Relaxed surfaces of YRhAl2 (Cmcm)

Miller indices refer to the conventional cell with roughly a = 4.1 Å, b = 10.2 Å, c = 7.0 Å. A slab's termination, or an adsorbate's site, needn't be the most stable one. Unless it was free, the lattice is the bulk crystal's, which may come from another functional.

A (010) slab (8 Al, 4 Rh and 4 Y atoms), relaxed in RPBE:
16
Lattice="4.2304 0 0 0 7.1992 0 0 0 24.1624" pbc="T T F"
Y 0 5.399 7.848
Al 2.115 0.464 8.646
Al 2.115 3.135 8.646
Rh 0 1.8 9.102
Rh 2.115 5.399 9.769
Al 0 3.958 10.578
Al 0 6.841 10.578
Y 2.115 1.8 11.503
Y 2.115 5.399 12.659
Al 0 0.358 13.585
Al 0 3.241 13.585
Rh 2.115 1.8 14.393
Rh 0 5.399 15.061
Al 2.115 4.064 15.517
Al 2.115 6.735 15.517
Y 0 1.8 16.315

A (010) slab with N added as an adsorbate (16 Al, 1 N, 8 Rh and 8 Y atoms), relaxed in RPBE with the first 18 atoms held:
33
Lattice="4.2304 7.1992 0 -4.2304 7.1992 0 0 0 24.1624" pbc="T T F"
Y 0 5.399 6.598
Y 0 12.599 6.598
Al -2.115 7.663 7.396
Al 2.115 7.663 7.396
Al -2.115 10.335 7.396
Al 2.115 10.335 7.396
Rh 0 1.8 7.852
Rh 0 8.999 7.852
Rh -2.115 5.399 8.519
Rh 2.115 5.399 8.519
Al 0 3.958 9.328
Al 0 6.841 9.328
Al 0 11.157 9.328
Al 0 14.04 9.328
Y -2.115 8.999 10.253
Y 2.115 8.999 10.253
Y -2.115 5.399 11.409
Y 2.115 5.399 11.409
Al -0.013 0.346 12.364
Al -0.02 3.211 12.387
Al 0.013 7.546 12.364
Al 0.02 10.41 12.387
Rh -2.115 8.97 12.96
Rh 2.115 8.969 13.112
Rh -0.006 5.389 13.807
Rh 0.006 12.588 13.807
Al 2.115 4.048 14.196
Al -2.115 3.972 14.265
Al 2.115 6.747 14.262
Al -2.115 6.661 14.452
Y 0.205 1.675 15.23
Y -0.206 8.874 15.23
N -2.115 8.029 15.741

A (010) slab with N added as an adsorbate (16 Al, 1 N, 8 Rh and 8 Y atoms), relaxed in RPBE with the first 18 atoms held:
33
Lattice="4.2304 7.1992 0 -4.2304 7.1992 0 0 0 24.1624" pbc="T T F"
Y 0 5.399 6.598
Y 0 12.599 6.598
Al -2.115 7.663 7.396
Al 2.115 7.663 7.396
Al -2.115 10.335 7.396
Al 2.115 10.335 7.396
Rh 0 1.8 7.852
Rh 0 8.999 7.852
Rh -2.115 5.399 8.519
Rh 2.115 5.399 8.519
Al 0 3.958 9.328
Al 0 6.841 9.328
Al 0 11.157 9.328
Al 0 14.04 9.328
Y -2.115 8.999 10.253
Y 2.115 8.999 10.253
Y -2.115 5.399 11.409
Y 2.115 5.399 11.409
Al -0.005 0.354 12.383
Al -0.005 3.245 12.383
Al 0.005 7.554 12.383
Al 0.005 10.444 12.383
Rh 2.115 8.999 12.953
Rh -2.115 8.999 13.073
Rh 0 5.399 13.92
Rh 0 12.599 13.92
Al -2.115 3.94 14.302
Al 2.115 4.07 14.277
Al -2.115 6.729 14.277
Al 2.115 6.859 14.302
Y 0.042 1.8 15.2
Y -0.042 8.999 15.2
N 2.115 8.999 15.326
